Relaxed structures: P63/mmc Os(0001) on Cmcm ZrSi2(021)

9 cells of Os(0001) on 2 of ZrSi2(021), with [5-4-10] along [100]; the film is strained by +4.1% and +0.7% in the plane and −0.9% along its normal. The learned potential PET-MAD placed the film on the substrate, for up to three pairs of terminations. DFT then relaxed up to 6 Å on each side of the interface, with the rest of the substrate held and the rest of the film rigid, and the same atoms of each slab alone.

The interface (Os54Si32Zr16), relaxed in r2SCAN+rVV10:
102
Lattice="-7.3641 0 0 1.841 -8.2624 0 0 0 38.4" pbc="T T F"
Si -3.679 -3.337 7.022
Si 0.003 -3.337 7.022
Si -3.679 -7.183 7.495
Si 0.003 -7.183 7.495
Zr -5.521 -1.564 8.097
Zr -1.839 -1.564 8.097
Zr -5.524 -5.125 8.256
Zr -1.842 -5.125 8.256
Si -5.52 -7.873 8.962
Si -1.838 -7.873 8.962
Si -3.681 -3.14 9.345
Si 0.001 -3.14 9.345
Si -3.683 -5.346 10.272
Si -0.001 -5.346 10.272
Si -5.523 -0.494 10.697
Si -1.841 -0.494 10.697
Zr -5.523 -3.209 11.359
Zr -1.841 -3.209 11.359
Zr -5.524 -6.826 11.624
Zr -1.842 -6.826 11.624
Si -3.682 -1.289 12.294
Si 0 -1.289 12.294
Si -3.682 -4.729 12.636
Si 0 -4.729 12.636
Si -3.682 -6.922 13.595
Si 0 -6.922 13.595
Si -5.523 -2.1 13.937
Si -1.841 -2.1 13.937
Zr -5.517 -4.832 14.642
Zr -1.836 -4.847 14.621
Zr -3.682 -0.163 14.886
Zr -0.011 -0.168 14.889
Si -3.668 -2.908 15.548
Si -0.004 -2.922 15.579
Si -3.676 -6.33 15.943
Si 0.01 -6.332 15.955
Si -5.545 -0.279 16.84
Si -1.838 -0.277 16.887
Si -1.834 -3.742 17.202
Si -5.506 -3.738 17.255
Zr -1.841 -6.468 17.967
Zr -5.481 -6.435 17.997
Zr -3.707 -1.801 18.165
Zr -0.039 -1.831 18.208
Si 0.037 -4.538 18.788
Si -3.565 -4.41 18.919
Si -0.023 -8.087 19.145
Si -5.517 -0.032 19.109
Os -1.86 -8.154 20.748
Os 0.193 -6.239 20.702
Os -2.437 -5.423 20.833
Os -5.145 -4.529 20.828
Os -3.055 -2.736 20.81
Os -5.739 -1.747 20.82
Os -4.532 -7.204 20.926
Os -0.38 -3.521 20.878
Os -0.971 -0.955 20.91
Os -0.279 -7.851 22.904
Os -2.908 -6.95 22.927
Os -5.629 -6.015 22.934
Os -0.887 -5.118 22.919
Os -3.566 -4.203 22.916
Os -6.19 -3.276 22.934
Os -4.138 -1.458 22.892
Os -6.801 -0.529 22.947
Os -1.522 -2.386 22.964
Os -1.83 -8.185 25.018
Os -4.498 -7.247 25.033
Os 0.199 -6.347 25.026
Os -2.449 -5.422 25.026
Os -5.113 -4.511 25.033
Os -0.401 -3.594 25.031
Os -3.079 -2.677 25.034
Os -5.71 -1.756 25.026
Os -1.03 -0.826 25.028
Os -0.279 -7.869 27.181
Os -2.939 -6.951 27.181
Os -5.598 -6.033 27.181
Os -0.893 -5.115 27.181
Os -3.552 -4.197 27.181
Os -6.211 -3.279 27.181
Os -1.507 -2.361 27.181
Os -4.166 -1.443 27.181
Os -6.825 -0.525 27.181
Os -1.85 -8.174 29.337
Os -4.509 -7.256 29.337
Os 0.195 -6.338 29.337
Os -2.464 -5.42 29.337
Os -5.123 -4.502 29.337
Os -0.418 -3.584 29.337
Os -3.077 -2.666 29.337
Os -5.737 -1.748 29.337
Os -1.032 -0.83 29.337
Os -0.266 -7.882 31.394
Os -2.925 -6.964 31.394
Os -5.584 -6.046 31.394
Os -0.879 -5.128 31.394
Os -3.538 -4.21 31.394
Os -6.198 -3.292 31.394
Os -1.493 -2.374 31.394
Os -4.152 -1.456 31.394
Os -6.811 -0.538 31.394

The strained slab of P63/mmc Os(0001) alone (Os54), relaxed in r2SCAN+rVV10:
54
Lattice="-7.3641 0 0 1.841 -8.2624 0 0 0 24" pbc="T T F"
Os -1.831 -8.169 6.755
Os -4.49 -7.251 6.755
Os 0.215 -6.333 6.755
Os -2.445 -5.415 6.755
Os -5.104 -4.497 6.755
Os -0.4 -3.579 6.755
Os -3.058 -2.661 6.755
Os -5.718 -1.742 6.755
Os -1.013 -0.825 6.755
Os -0.258 -7.87 8.785
Os -2.917 -6.952 8.785
Os -5.576 -6.034 8.785
Os -0.872 -5.116 8.785
Os -3.531 -4.198 8.785
Os -6.19 -3.28 8.785
Os -1.485 -2.362 8.785
Os -4.144 -1.444 8.785
Os -6.804 -0.526 8.785
Os -1.826 -8.176 10.916
Os -4.485 -7.258 10.916
Os 0.219 -6.34 10.916
Os -2.44 -5.422 10.916
Os -5.099 -4.504 10.916
Os -0.394 -3.586 10.916
Os -3.054 -2.668 10.916
Os -5.713 -1.75 10.916
Os -1.008 -0.832 10.916
Os -0.259 -7.864 13.067
Os -2.918 -6.946 13.067
Os -5.578 -6.028 13.067
Os -0.873 -5.11 13.067
Os -3.532 -4.192 13.067
Os -6.191 -3.274 13.067
Os -1.487 -2.356 13.067
Os -4.146 -1.438 13.067
Os -6.805 -0.52 13.067
Os -1.83 -8.169 15.223
Os -4.489 -7.251 15.223
Os 0.216 -6.333 15.223
Os -2.444 -5.415 15.223
Os -5.103 -4.497 15.223
Os -0.398 -3.579 15.223
Os -3.057 -2.661 15.223
Os -5.717 -1.742 15.223
Os -1.012 -0.825 15.223
Os -0.245 -7.877 17.279
Os -2.905 -6.959 17.279
Os -5.564 -6.041 17.279
Os -0.859 -5.123 17.279
Os -3.518 -4.205 17.279
Os -6.178 -3.287 17.279
Os -1.473 -2.369 17.279
Os -4.132 -1.451 17.279
Os -6.791 -0.533 17.279
